Relaxed crystal structures

Cs2Se5 (P212121), no spin, relaxed in r2SCAN+rVV10:
{"group": "P2_12_12_1", "cell": {"a": 6.884, "b": 7.353, "c": 19.813}, "sites": [["Cs", "4a", 0.7993, 0.6047, 0.0654], ["Cs", "4a", 0.2481, 0.3678, 0.2554], ["Se", "4a", 0.8013, 1.0217, -0.0319], ["Se", "4a", 0.8569, 0.1103, 0.08], ["Se", "4a", 1.2008, 0.0978, 0.101], ["Se", "4a", 0.2655, -0.1868, 0.1604], ["Se", "4a", 0.2529, 0.8617, 0.2782]]}

Cs2Se5 (P212121), no spin, relaxed in r2SCAN+rVV10:
{"group": "P2_12_12_1", "cell": {"a": 7.546, "b": 7.355, "c": 18.133}, "sites": [["Cs", "4a", 0.6036, 0.3337, 0.146], ["Cs", "4a", 0.1357, 0.7807, 0.1515], ["Se", "4a", 0.0151, 0.2224, 0.0509], ["Se", "4a", 0.1092, 0.2875, 0.1715], ["Se", "4a", 0.3518, 0.3376, 0.3142], ["Se", "4a", 0.5804, 0.5019, 0.4962], ["Se", "4a", 0.3523, 0.3174, 0.4436]]}

Cs2Se5 (P212121), no spin, relaxed in r2SCAN+rVV10:
{"group": "P2_12_12_1", "cell": {"a": 6.934, "b": 7.339, "c": 20.341}, "sites": [["Cs", "4a", 0.1565, 0.0103, -0.009], ["Cs", "4a", 0.2667, 0.2722, 0.3144], ["Se", "4a", 0.6755, -0.0662, 0.918], ["Se", "4a", 0.6558, 1, 0.0317], ["Se", "4a", 0.7955, 0.2703, 0.1722], ["Se", "4a", 1.1283, 0.2886, 0.1416], ["Se", "4a", 0.2318, 0.8645, 0.2187]]}
